Relaxed structures: amorphous SiO2/HfO2 with an oxide layer of 75% Tc and 25% Ti

Each slab has the added oxide between SiO2 below and HfO2 above. Learned potentials melted, quenched and relaxed it. DFT then relaxed only its middle, for up to 12 steps.

A slab (Hf24O121Si24Tc6Ti2), relaxed in r2SCAN:
177
Lattice="10.5 0 0 0 10.5 0 0 0 32" pbc="T T F"
O 1.498 8.148 5.437
O 9.318 9.075 5.538
O 4.139 8.991 5.566
O 6.758 9.815 5.806
O 3.448 6.298 5.856
Si 2.994 7.885 6.04
Si 0.307 8.926 6.228
O 0.81 10.486 6.331
Si 5.265 9.789 6.492
Si 8.231 9.89 6.465
O 5.073 0.924 6.667
O 8.931 0.849 6.856
O 4.364 3.748 6.897
O 0.397 2.699 7.109
Si 3.603 5.219 7.117
Si 0.012 1.104 7.219
Si 4.455 2.186 7.504
O 2.082 4.79 7.548
O 2.825 8.132 7.647
O 10.45 8.149 7.646
O 2.952 1.601 7.702
O 5.263 8.869 7.87
O 8.076 9.159 7.898
Si 1.056 3.74 8.217
O 4.382 6.175 8.225
O 8.307 6.559 8.317
Si 4.171 7.804 8.506
Si 9.045 8.014 8.476
O 0.596 0.721 8.717
O 5.297 2.321 8.903
Si 2.056 1.378 9.035
O 6.665 4.502 9.018
O 10.365 4.466 9.024
O 1.791 2.936 9.437
Si 7.503 5.801 9.52
Si 6.053 3.291 9.962
O 9.323 8.022 10.037
O 4.043 8.395 9.981
O 2.825 0.663 10.223
O 6.427 6.698 10.36
Si 10.013 4.626 10.602
O 8.591 5.394 10.653
O 7.194 2.522 10.898
O 4.882 3.89 10.934
O 9.717 3.198 11.294
O 0.633 5.413 11.444
O 9.591 9.995 11.447
O 2.445 7.28 11.528
Si 3.649 8.351 11.537
Si 8.951 8.528 11.498
Si 2.721 0.783 11.839
Si 6.372 7.203 11.915
O 7.394 8.47 11.917
Si 8.399 2.646 12.06
O 3.277 9.79 12.23
O 1.176 1.008 12.281
Si 4.053 3.659 12.323
Si 1.831 6.024 12.33
O 4.907 7.723 12.319
O 3.526 2.105 12.352
O 2.893 4.799 12.537
O 9.66 7.581 12.598
Si 10.27 0.31 12.658
O 9.058 1.393 12.92
O 6.727 6.032 12.982
O 7.793 3.651 13.167
O 5.143 3.91 13.499
Si 6.6 4.585 13.705
O 1.314 6.827 13.693
O 0.224 9.624 13.73
Si 0.144 7.979 13.803
O 5.762 9.514 14.391
O 6.417 1.602 14.946
O 0.051 3.265 15.227
O 6.801 4.74 15.334
O 10.01 7.731 15.278
O 2.663 2.534 15.427
Tc 6.097 0.095 15.624
O 1.925 9.309 16.014
O 7.531 7.358 16.194
Tc 1.306 2.982 16.317
O 3.719 7.365 16.438
O 7.483 10.028 16.518
O 4.264 4.54 16.629
O 4.717 0.186 16.719
Tc 9.089 7.247 16.756
Tc 5.902 4.566 16.946
O 9.304 5.653 17.216
Tc 2.452 8.199 17.169
O 1.587 4.465 17.258
O 0.865 1.697 17.362
O 1.007 7.168 17.357
O 6.307 3.162 17.811
O 6.22 5.869 17.934
O 9.194 8.31 18.135
O 9.297 0.561 18.203
O 3.035 9.276 18.511
O 9.776 3.407 18.621
Ti 7.61 9.842 18.609
Hf 4.456 0.422 18.815
O 6.487 0.707 18.813
O 3.183 1.883 18.789
Ti 1.474 5.638 18.817
O 6.475 8.546 18.842
O 2.805 6.771 19
Tc 9.849 1.847 19.218
O 0.363 6.377 20.024
O 1.758 4.297 20.132
O 0.771 1.5 20.175
O 8.556 1.808 20.427
O 7.813 4.312 20.424
O 8.319 9.574 20.442
O 4.733 4.104 20.537
O 4.568 9.583 20.462
O 4.862 1.604 20.552
Hf 3.103 2.809 20.59
O 4.748 7.003 20.649
O 8.155 6.972 20.603
O 1.147 9.093 20.605
Hf 3.026 8.12 20.677
Hf 6.5 2.948 20.859
Hf 6.455 7.983 20.882
Hf 9.869 7.982 20.876
O 2.823 1.276 21.944
O 2.684 6.554 21.942
Hf 1.048 5.208 21.998
Hf 8.219 5.396 22.022
Hf 4.601 5.479 22.042
Hf 1.158 0.095 22.076
Hf 4.749 0.244 22.122
Hf 8.366 0.302 22.142
O 6.622 1.34 22.205
O 6.426 6.48 22.337
O 10.015 6.611 22.331
O 10.066 1.216 22.407
O 2.895 4.012 22.474
O 6.386 3.978 22.547
O 9.928 4.09 22.474
O 9.865 9.223 22.517
O 3.013 9.275 22.491
O 6.377 9.295 22.453
O 1.184 5.146 24.16
O 4.683 5.142 24.163
O 8.165 5.145 24.165
O 1.182 10.397 24.165
O 4.667 10.389 24.16
O 8.187 10.391 24.165
O 4.676 2.613 24.346
O 1.177 2.623 24.362
O 8.172 2.619 24.352
O 1.182 7.869 24.352
O 4.68 7.865 24.354
O 8.184 7.869 24.362
Hf 2.93 3.736 24.643
Hf 6.422 3.738 24.647
Hf 9.925 3.734 24.645
Hf 2.931 8.987 24.645
Hf 6.43 8.98 24.644
Hf 9.934 8.988 24.651
Hf 4.674 1.149 25.741
Hf 1.178 1.15 25.749
Hf 8.175 1.152 25.743
Hf 1.182 6.402 25.743
Hf 4.679 6.398 25.747
Hf 8.178 6.398 25.749
O 2.932 5.109 26.115
O 6.424 5.106 26.125
O 9.927 5.109 26.111
O 2.926 10.358 26.121
O 6.425 10.358 26.107
O 9.932 10.36 26.122
O 2.932 2.301 26.172
O 6.422 2.299 26.172
O 9.92 2.299 26.171
O 6.429 7.548 26.174
O 9.934 7.549 26.174
O 2.929 7.551 26.173

A slab (Hf24O121Si24Tc6Ti2), relaxed in r2SCAN:
177
Lattice="10.5 0 0 0 10.5 0 0 0 32" pbc="T T F"
O 9.98 6.447 5.381
O 8.835 9.25 5.402
O 1.002 4.284 5.727
O 8.344 1.584 5.809
Si 9.176 7.733 6.02
O 3.7 4.014 6.145
O 8.813 4.104 6.123
O 4.013 0.08 6.183
O 2.123 1.965 6.248
Si 10.143 5.045 6.222
O 7.734 7.048 6.212
O 5.351 8.254 6.176
Si 8.335 0.041 6.331
O 6.27 3.27 6.393
Si 7.845 2.907 6.644
Si 2.203 3.553 6.553
O 1.362 9.98 6.607
O 6.756 10.362 6.67
Si 2.582 0.539 6.835
O 5.545 5.747 6.763
Si 5.262 9.753 6.799
Si 6.294 7.138 6.893
Si 5.084 4.227 6.961
O 10.095 8.07 7.316
O 9.394 0.018 7.586
Si 0.196 9.522 7.672
O 10.331 5.324 7.824
O 1.98 3.914 8.141
O 7.871 2.614 8.259
O 2.798 0.661 8.435
O 6.611 7.559 8.44
O 4.989 9.603 8.386
O 4.756 4.007 8.531
Si 0.583 4.335 8.871
O 10.26 2.956 9.043
O 0.914 9.46 9.121
Si 5.832 8.625 9.362
Si 8.774 2.66 9.604
Si 2.069 10.454 9.688
Si 4.333 4.143 10.064
O 0.686 5.039 10.316
O 4.793 7.81 10.283
O 6.731 9.558 10.335
O 1.307 1.087 10.503
O 8.791 1.312 10.521
O 3.392 5.392 10.54
O 8.321 3.844 10.632
O 3.657 2.779 10.655
O 3.106 9.751 10.701
O 5.686 4.336 10.931
Si 3.996 8.623 11.441
O 5.388 1.071 11.577
Si 6.285 10.232 11.755
Si 0.633 4.645 11.895
Si 1.24 1.528 12.035
Si 4.138 2.011 12.017
Si 8.874 1.099 12.145
O 0.832 3.066 12.068
Si 3.203 5.982 12.064
O 3.018 7.583 12.153
Si 8.397 4.014 12.261
O 5.166 9.227 12.416
O 7.688 0.038 12.533
O 9.681 4.967 12.543
O 10.414 0.699 12.622
O 2.762 1.356 12.649
Si 5.563 4.431 12.55
O 1.831 5.386 12.67
O 8.541 2.512 12.867
O 4.541 5.631 12.925
O 7.095 4.65 12.998
O 4.817 3.067 13.062
O 0.624 2.173 14.967
O 1.696 10.128 14.997
Tc 0.492 0.626 15.607
O 9.379 10.402 15.552
O 5.669 9.273 15.863
O 4.565 1.149 16.562
O 2.131 7.241 16.676
Tc 5.692 10.491 17.005
O 7.299 0.712 17.077
O 10.071 5.764 17.131
O 7.332 6.171 17.058
O 0.542 0.675 17.36
O 5.52 3.811 17.474
Hf 9.061 10.181 17.742
O 10.411 8.567 17.856
Tc 8.606 5.552 17.967
Tc 1.515 7.859 18.096
O 0.362 3.276 18.191
O 3.001 3.115 18.287
O 8.318 3.906 18.265
O 7.767 8.777 18.309
O 2.511 9.114 18.579
O 5.266 9.849 18.597
Tc 4.616 3.364 18.796
O 9.038 0.609 19.422
O 1.556 6.646 19.379
O 5.246 1.896 19.492
O 8.743 6.39 19.54
O 5.454 7.264 19.488
Ti 6.529 8.666 19.567
Tc 1.053 2.903 19.653
O 1.708 1.32 19.795
O 4.635 4.633 20.007
O 1.974 4.15 20.41
O 10.219 2.698 20.914
O 6.75 10.114 20.957
Hf 8.759 1.005 21.335
O 7.102 5.083 21.32
Hf 5.417 6.283 21.273
O 7.106 7.66 21.267
O 3.51 10.123 21.315
O 7.035 2.158 21.437
O 10.409 5.178 21.418
O 0 7.738 21.375
O 3.5 2.104 21.514
Hf 1.558 6.369 21.5
O 3.489 7.106 21.451
O 0.266 0.191 21.598
Hf 5.243 0.979 21.601
Hf 8.758 6.282 21.634
Ti 2.039 0.743 21.88
O 5.065 4.711 22.698
Hf 6.985 3.654 22.789
Hf 10.436 3.702 22.848
Hf 3.584 8.694 22.807
O 8.679 10.047 22.777
Hf 3.465 3.549 22.885
O 1.886 4.798 22.896
Hf 6.988 8.921 22.852
Hf 0.035 9.036 22.868
O 5.283 10.029 23.088
O 1.655 2.188 23.213
O 8.923 2.249 23.177
O 8.724 4.784 23.17
O 5.361 7.457 23.187
O 1.937 9.979 23.236
O 5.3 2.23 23.303
O 1.725 7.519 23.259
O 8.746 7.552 23.306
O 0.025 3.37 24.925
O 3.524 3.368 24.929
O 7.029 3.373 24.931
O 0.03 8.619 24.938
O 3.539 8.622 24.936
O 7.035 8.624 24.941
O 0.03 0.845 25.12
O 3.53 0.846 25.126
O 7.031 0.85 25.132
O 0.03 6.098 25.124
O 3.53 6.099 25.123
O 7.03 6.1 25.131
Hf 1.779 1.964 25.41
Hf 5.279 1.964 25.417
Hf 8.781 1.965 25.413
Hf 1.781 7.215 25.418
Hf 5.282 7.216 25.423
Hf 8.782 7.218 25.424
Hf 0.028 4.628 26.508
Hf 3.526 4.629 26.51
Hf 7.029 4.629 26.515
Hf 0.032 9.882 26.516
Hf 3.531 9.88 26.518
Hf 7.032 9.882 26.522
O 1.778 0.532 26.941
O 5.278 0.532 26.946
O 8.785 0.533 26.943
O 1.777 3.339 26.879
O 5.277 3.339 26.884
O 8.779 3.34 26.882
O 1.779 5.778 26.939
O 5.276 5.778 26.946
O 8.781 5.779 26.943
O 1.784 8.59 26.887
O 5.282 8.592 26.892
O 8.782 8.591 26.895

A slab (Hf24O121Si24Tc6Ti2), relaxed in r2SCAN:
177
Lattice="10.5 0 0 0 10.5 0 0 0 31" pbc="T T F"
O 6.786 10.088 5.03
O 9.535 0.22 5.236
O 4.285 0.281 5.224
O 1.712 0.873 5.159
O 4.627 8.132 5.29
O 4.343 5.45 5.537
O 7.779 2.079 5.59
O 3.583 2.873 5.582
O 2.183 6.984 5.605
Si 5.308 9.598 5.641
Si 8.001 0.454 5.768
Si 3.167 1.306 5.791
O 9.868 6.897 5.915
Si 0.483 0.132 5.97
Si 3.774 6.914 6.001
O 8.024 4.979 6.181
O 0.832 9.074 6.244
Si 4.42 4.039 6.365
Si 0.841 7.464 6.393
Si 7.532 3.424 6.514
O 5.934 3.531 6.572
Si 8.569 6.41 6.804
O 7.524 7.674 7.046
O 5.565 9.463 7.238
O 7.997 10.326 7.298
O 0.487 0.898 7.417
O 3.092 1.121 7.396
O 3.866 6.94 7.646
Si 7.041 9.083 7.8
O 8.294 2.97 7.865
O 3.903 4.361 7.879
O 1.005 6.893 7.917
O 9.058 6.115 8.315
Si 1.804 0.98 8.362
Si 3.947 5.738 8.752
Si 10.228 7.045 8.919
O 9.681 8.589 9.102
O 2.042 9.99 9.11
Si 8.251 3.188 9.418
O 6.832 9.094 9.435
O 1.731 2.102 9.542
O 7.342 4.479 9.688
O 5.161 5.622 9.823
O 2.701 5.679 9.823
O 7.504 1.834 9.894
O 10.304 0.626 10.172
O 9.579 3.437 10.307
O 0.315 6.487 10.271
Si 9.844 9.589 10.402
Si 6.148 4.705 10.73
Si 2.03 9.46 10.667
Si 1.851 6.607 10.83
O 2.751 8.012 10.795
Si 1.064 1.427 10.882
Si 6.981 9.475 11.033
O 0.567 8.965 11.236
O 5.796 3.185 11.333
O 8.546 9.693 11.297
Si 6.872 1.918 11.375
O 2.193 0.381 11.474
O 6.292 0.391 11.572
Si 9.588 3.171 11.929
O 6.647 5.582 11.977
O 6.622 8.198 11.977
O 0.468 2.307 12.091
O 8.17 2.409 12.307
O 1.376 6.197 12.343
O 8.989 6.896 12.257
Si 7.381 6.885 12.594
O 9.806 4.517 12.789
Si 10.296 6.077 12.852
O 3.341 9.326 13.384
O 7.205 6.703 14.207
O 10.427 6.611 14.382
O 0.964 9.993 14.509
O 8.071 10.255 14.593
Tc 2.552 9.558 14.84
O 9.257 2.156 15.11
O 5.422 8.697 15.475
O 3.38 0.339 15.713
O 2.593 8.004 15.683
Tc 8.542 0.813 15.807
Ti 7.205 5.752 15.764
O 6.354 4.24 15.883
Ti 10.46 6.459 16.162
O 8.899 5.606 16.508
O 7.112 1.283 16.744
O 1.56 5.769 16.728
O 9.653 0.013 16.886
O 2.287 2.588 17.083
O 6.326 6.707 17.125
Tc 5.662 8.457 17.105
O 0.011 7.896 17.308
O 8.198 3.408 17.602
O 7.189 9.138 17.609
O 1.84 9.695 17.581
Hf 5.975 3.391 17.74
Hf 2.965 0.895 17.777
Hf 2.182 7.627 17.773
O 4.84 1.705 17.888
O 4.763 9.814 17.855
O 4.24 7.46 18.027
Hf 2.346 4.267 18.072
O 4.361 4.612 18.07
O 0.174 4.068 18.399
Hf 10.349 9.517 18.659
Hf 6.472 0.464 18.776
Tc 9.023 4.367 18.806
O 0.792 1.153 18.876
O 6.779 4.705 19.154
O 2.049 6.091 19.179
O 9.002 6.041 19.292
O 8.469 0.301 19.369
O 6.609 2.311 19.447
Hf 5.281 6.154 19.462
O 1.472 8.418 19.555
O 2.553 3.188 19.794
O 2.984 0.575 19.961
O 6.714 7.277 20.063
O 9.41 8.631 20.174
O 8.816 3.507 20.266
O 5.781 10.305 20.503
Tc 1.221 1.528 20.563
O 3.803 7.076 20.623
Tc 1.992 7.132 20.945
O 0.43 2.917 21.03
O 5.04 4.704 20.957
Hf 6.799 3.492 21.136
Hf 8.368 7.095 21.165
O 0.183 0.292 21.256
O 0.32 6.733 21.254
Hf 8.533 10.481 21.387
Hf 3.452 3.734 21.523
Hf 4.268 0.457 21.562
O 4.991 2.245 21.638
O 7.645 1.718 21.936
O 7.605 5.276 21.888
O 2.357 5.396 21.902
O 2.212 8.586 21.916
O 2.482 1.755 22.005
O 7.669 8.831 22.03
O 3.639 0.067 23.626
O 8.888 0.064 23.624
O 3.639 3.57 23.627
O 8.89 3.566 23.623
O 3.639 7.069 23.626
O 8.889 7.065 23.624
O 1.111 0.068 23.822
O 6.36 0.066 23.819
O 1.111 3.566 23.822
O 6.361 3.565 23.821
O 1.111 7.067 23.821
O 6.36 7.065 23.819
Hf 2.223 1.817 24.11
Hf 7.473 1.815 24.106
Hf 2.224 5.319 24.11
Hf 7.474 5.316 24.106
Hf 2.225 8.818 24.109
Hf 7.473 8.816 24.107
Hf 4.887 0.065 25.211
Hf 10.137 0.065 25.21
Hf 4.888 3.566 25.211
Hf 10.136 3.565 25.21
Hf 4.887 7.065 25.21
Hf 10.136 7.065 25.209
O 0.782 1.815 25.634
O 3.59 1.819 25.584
O 6.032 1.815 25.632
O 8.839 1.818 25.581
O 0.78 5.316 25.632
O 3.59 5.322 25.586
O 6.032 5.314 25.632
O 8.84 5.317 25.582
O 0.782 8.816 25.634
O 3.59 8.818 25.585
O 6.033 8.815 25.63
O 8.839 8.816 25.582

A slab (Hf24O121Si24Tc6Ti2), relaxed in r2SCAN:
177
Lattice="10.5 0 0 0 10.5 0 0 0 31" pbc="T T F"
O 10.209 9.089 5.075
O 5.078 9.391 5.14
O 7.659 10.104 5.066
O 9.969 1.146 5.163
O 5.818 1.536 5.18
O 4.571 6.675 5.256
O 2.568 8.235 5.276
O 1.618 2.688 5.426
Si 6.171 0 5.641
O 4.926 4.071 5.627
Si 9.177 10.267 5.596
O 2.42 5.132 5.667
Si 4.148 8.184 5.73
O 7.561 3.459 5.815
Si 1.2 8.951 5.79
O 1.77 10.483 5.801
Si 0.911 1.338 5.932
Si 6.017 2.934 6.019
Si 4.015 5.354 6.044
Si 1.333 4.062 6.26
O 10.188 4.301 6.267
Si 8.727 3.839 6.904
O 0.701 8.116 7.094
O 9.097 10.41 7.236
O 6.209 0.022 7.271
O 4.386 8.223 7.352
O 0.667 1.459 7.531
O 5.759 2.565 7.59
O 4.184 5.686 7.653
O 1.819 3.884 7.782
O 8.077 5.046 7.765
O 8.884 2.545 7.877
Si 9.695 1.157 8.122
Si 5.887 1.155 8.381
Si 4.749 7.035 8.413
O 6.361 6.863 8.623
Si 0.97 7.788 8.628
O 4.394 0.507 8.795
O 1.202 6.17 8.838
Si 7.37 5.705 9.037
Si 1.902 4.728 9.172
O 10.111 8.171 9.373
O 2.12 8.601 9.357
O 9.613 0.769 9.708
O 3.635 1.405 9.664
O 6.699 1.386 9.731
O 6.643 4.537 9.88
O 3.31 5.072 9.946
O 4.398 7.663 9.857
O 8.312 6.455 10.113
O 1.192 3.739 10.266
Si 9.082 7.798 10.527
Si 3.101 8.283 10.61
O 8.25 9.175 10.72
Si 9 0.091 11.067
Si 3.569 0.766 11.197
Si 6.438 1.472 11.344
O 3.133 9.713 11.356
Si 3.493 5.568 11.513
O 2.772 7.053 11.633
Ti 6.617 4.601 11.667
O 5.096 0.677 11.764
O 2.515 1.849 11.821
Si 1.701 3.279 11.755
O 7.884 0.977 11.868
O 9.812 7.395 11.92
O 6.121 2.931 11.952
O 5.048 5.565 11.971
O 8.402 4.439 12.172
O 10.175 10.341 12.179
O 2.652 4.457 12.361
O 0.336 3.205 12.626
Si 9.621 4.131 13.176
O 7.711 6.754 13.473
Tc 9.296 7.222 13.714
Si 9.895 9.831 13.719
O 10.194 5.553 13.753
O 8.451 9.077 13.768
O 0.22 8.461 14.151
O 9.003 3.307 14.435
O 10.101 0.563 14.746
Ti 9.332 1.982 15.559
O 8.956 6.821 15.8
O 7.611 1.469 16.091
O 2.424 9.479 16.182
O 4.976 0.377 16.255
O 4.873 3.54 16.259
O 7.107 9.207 16.606
O 10.432 2.65 16.801
Tc 6.529 0.254 16.866
O 4.885 6.058 17.268
Tc 9.169 6.349 17.457
O 0.167 8.994 17.494
Tc 4.734 4.439 17.669
Tc 1.784 9.371 17.714
O 0.304 6.174 17.779
O 8.387 4.859 17.9
O 1.883 0.582 18.366
O 3.159 4.117 18.419
O 2.605 8.005 18.447
O 8.441 7.549 18.462
O 6.495 0.593 18.55
Hf 0.187 2.024 18.635
O 9.268 0.787 18.702
O 6.025 3.98 18.758
O 9.671 3.191 19.986
Hf 7.8 4.231 20.106
O 1.561 2.37 20.215
O 6.714 6.057 20.203
Hf 8.055 0.407 20.299
O 4.116 2.329 20.288
O 6.815 9.246 20.287
O 1.53 9.455 20.307
O 4.034 9.46 20.283
O 7.14 2.313 20.388
O 3.864 5.923 20.35
O 9.216 5.795 20.459
O 1.315 5.934 20.55
O 9.291 9.221 20.461
Hf 3.016 4.068 20.595
Hf 2.893 7.748 20.62
Hf 2.927 0.652 20.651
Hf 8.104 7.592 20.654
O 9.643 0.863 21.648
Hf 5.617 2.345 21.768
Hf 0.212 2.576 21.803
Tc 0.093 5.882 21.83
Hf 5.457 5.928 21.78
Hf 5.492 9.421 21.801
Hf 0.245 9.478 21.805
O 4.467 4.111 22.002
O 4.376 7.689 22.042
O 4.379 0.664 22.1
O 6.965 4.228 22.066
O 6.911 0.572 22.204
O 1.634 0.702 22.241
O 1.757 4.031 22.216
O 9.654 7.476 22.153
O 6.904 7.632 22.29
O 1.661 7.774 22.254
O 9.752 4.361 22.381
O 0.522 2.419 23.893
O 5.772 2.422 23.897
O 0.527 5.922 23.896
O 5.775 5.92 23.896
O 0.524 9.424 23.896
O 5.775 9.423 23.898
O 3.05 2.421 24.095
O 8.301 2.42 24.093
O 3.054 5.92 24.094
O 8.303 5.921 24.091
O 3.053 9.421 24.094
O 8.302 9.421 24.1
Hf 1.939 0.67 24.379
Hf 7.19 0.671 24.382
Hf 1.94 4.171 24.38
Hf 7.189 4.17 24.38
Hf 1.942 7.67 24.38
Hf 7.191 7.67 24.381
Hf 4.525 2.42 25.484
Hf 9.776 2.419 25.48
Hf 4.527 5.919 25.483
Hf 9.776 5.919 25.481
Hf 4.527 9.421 25.483
Hf 9.779 9.419 25.484
O 0.575 0.671 25.853
O 3.382 0.671 25.906
O 5.823 0.672 25.855
O 8.633 0.672 25.908
O 0.572 4.17 25.851
O 3.38 4.171 25.909
O 5.822 4.169 25.853
O 8.631 4.171 25.904
O 0.574 7.672 25.852
O 3.383 7.671 25.905
O 5.824 7.669 25.854
O 8.633 7.668 25.907

A slab (Hf24O121Si24Tc6Ti2), relaxed in r2SCAN:
177
Lattice="10.5 0 0 0 10.5 0 0 0 32" pbc="T T F"
O 7.376 3.233 5.213
O 6.539 0.26 5.621
Si 7.037 1.801 5.998
O 9.09 5.178 6.113
O 6.461 5.6 6.167
Si 7.638 4.477 6.254
O 8.537 1.467 6.526
O 4.227 7.091 6.627
O 10.352 9.984 6.582
O 5.668 2.308 6.738
O 6.605 8.215 6.685
O 0.634 2.072 6.806
O 10.481 7.232 6.841
Si 6.073 9.755 6.837
Si 5.798 6.813 6.996
O 4.453 9.65 6.974
Si 9.944 0.983 7.112
O 2.06 8.692 7.108
O 3.15 3.108 7.203
O 0.946 4.693 7.215
Si 10.15 5.696 7.238
Si 3.575 8.362 7.444
Si 0.469 8.68 7.358
Si 1.544 3.213 7.544
O 7.687 3.846 7.752
Si 4.573 2.698 7.864
O 6.627 10.364 8.253
O 5.784 6.479 8.603
O 9.738 0.863 8.713
O 9.519 5.755 8.732
O 4.537 1.378 8.82
O 5.279 3.87 8.778
O 0.088 8.867 8.94
O 3.736 7.984 9.033
O 1.504 2.949 9.132
Si 6.876 3.673 9.136
Si 5.978 0.838 9.385
O 6.962 2.123 9.627
Si 10.385 10.275 9.725
Si 4.738 6.937 9.782
O 1.408 0.329 9.979
O 7.575 4.762 10.162
Si 9.104 5.414 10.243
Si 1.723 1.883 10.344
O 3.782 5.837 10.537
O 5.695 0.068 10.753
O 9.687 6.759 10.98
O 5.659 7.579 10.955
O 9.353 10.209 10.978
O 3.15 2.051 11.068
O 9.906 4.327 11.129
O 0.664 2.172 11.504
O 8.621 2.16 11.891
Si 9.957 3.052 12.093
Si 3.29 5.639 12.095
Si 8.761 0.583 12.23
O 1.66 5.987 12.218
Si 0.202 6.794 12.277
Si 5.725 0.165 12.371
Si 3.569 2.453 12.586
O 3.645 4.107 12.584
Si 5.495 7.683 12.571
O 0.558 8.353 12.613
O 7.307 0.132 12.752
O 4.916 1.519 12.85
O 5.149 9.239 12.943
O 4.24 6.689 12.959
O 6.924 7.226 13.259
O 9.886 0.422 13.414
O 9.599 6.294 13.414
O 2.454 2.04 13.702
O 10.305 3.152 13.66
Si 8.332 7.101 14.066
Ti 0.105 9.225 14.158
Ti 0.808 1.714 14.401
O 8.931 8.526 14.562
O 1.07 -0.001 15.041
O 1.232 7.894 15.195
O 7.986 6.202 15.425
O 6.415 0.213 15.718
O 3.39 9.468 16.142
O 0.574 2.365 16.203
O 0.111 5.664 16.52
Tc 2.384 8.177 16.514
O 4.306 2.479 16.796
O 3.444 6.815 16.814
Tc 9.049 6.108 16.921
O 5.806 8.193 16.934
Tc 6.22 9.906 17.173
O 9.057 7.671 17.632
Tc 1.036 2.415 17.93
O 8.401 4.955 17.938
O 1.521 8.545 17.901
O 5.277 4.778 17.957
O 5.036 0.141 18.096
O 6.692 2.383 18.137
Tc 5.141 3.019 18.145
O 7.71 9.905 18.081
O 2.206 1.249 18.222
O 1.693 3.929 18.199
Hf 5.123 6.767 18.307
O 10.169 2.07 18.96
O 6.837 7.11 19.293
O 3.848 7.421 19.49
O 4.305 2.644 19.621
Hf 8.413 8.645 19.702
O 9.972 6.943 19.88
O 9.602 9.989 20.51
O 4.56 0.075 20.797
O 1.553 2.786 20.791
O 1.619 0.266 20.939
O 5.023 5.305 20.907
O 7.095 9.439 20.929
O 8.098 4.641 20.993
O 1.555 8.004 21.04
Hf 10.439 1.505 21.111
O 1.535 5.662 21.092
Hf 3.227 1.452 21.173
Hf 6.923 6.256 21.234
Hf 3.506 6.878 21.421
Tc 0.093 6.963 21.519
O 8.524 7.561 21.597
O 8.487 1.567 21.687
O 5.445 7.617 21.874
Hf 1.542 4.104 22.409
Hf 5.118 9.552 22.356
Hf 8.417 10.114 22.351
O 3.342 3.015 22.495
O 10.29 3.079 22.543
Hf 1.615 9.519 22.535
O 6.354 2.808 22.562
Hf 8.204 3.505 22.563
Hf 4.995 4.162 22.617
O 3.311 8.42 22.697
O 10.299 5.677 22.801
O 10.438 8.233 22.8
O 10.396 0.334 22.945
O 3.213 0.407 22.988
O 3.253 5.537 22.996
O 6.665 0.142 23.104
O 6.728 5.41 23.064
O 1.495 4.371 24.646
O 4.989 4.371 24.645
O 8.492 4.376 24.64
O 1.489 9.622 24.643
O 4.998 9.623 24.641
O 8.488 9.624 24.643
O 1.491 1.647 24.843
O 4.994 1.647 24.837
O 8.492 1.652 24.828
O 1.494 6.896 24.838
O 4.992 6.899 24.835
O 8.491 6.899 24.836
Hf 3.241 0.534 25.126
Hf 6.744 0.531 25.125
Hf 10.239 0.534 25.127
Hf 3.243 5.782 25.131
Hf 6.741 5.783 25.126
Hf 10.242 5.785 25.126
Hf 1.492 3.12 26.23
Hf 4.994 3.116 26.228
Hf 8.492 3.118 26.222
Hf 1.492 8.368 26.226
Hf 4.993 8.368 26.226
Hf 8.491 8.368 26.227
O 3.241 4.41 26.605
O 6.74 4.409 26.596
O 10.24 4.412 26.598
O 3.242 9.661 26.595
O 6.741 9.66 26.602
O 10.237 9.661 26.599
O 3.244 1.969 26.654
O 6.746 1.967 26.651
O 10.237 1.97 26.653
O 3.244 7.22 26.654
O 6.74 7.218 26.653
O 10.242 7.22 26.652
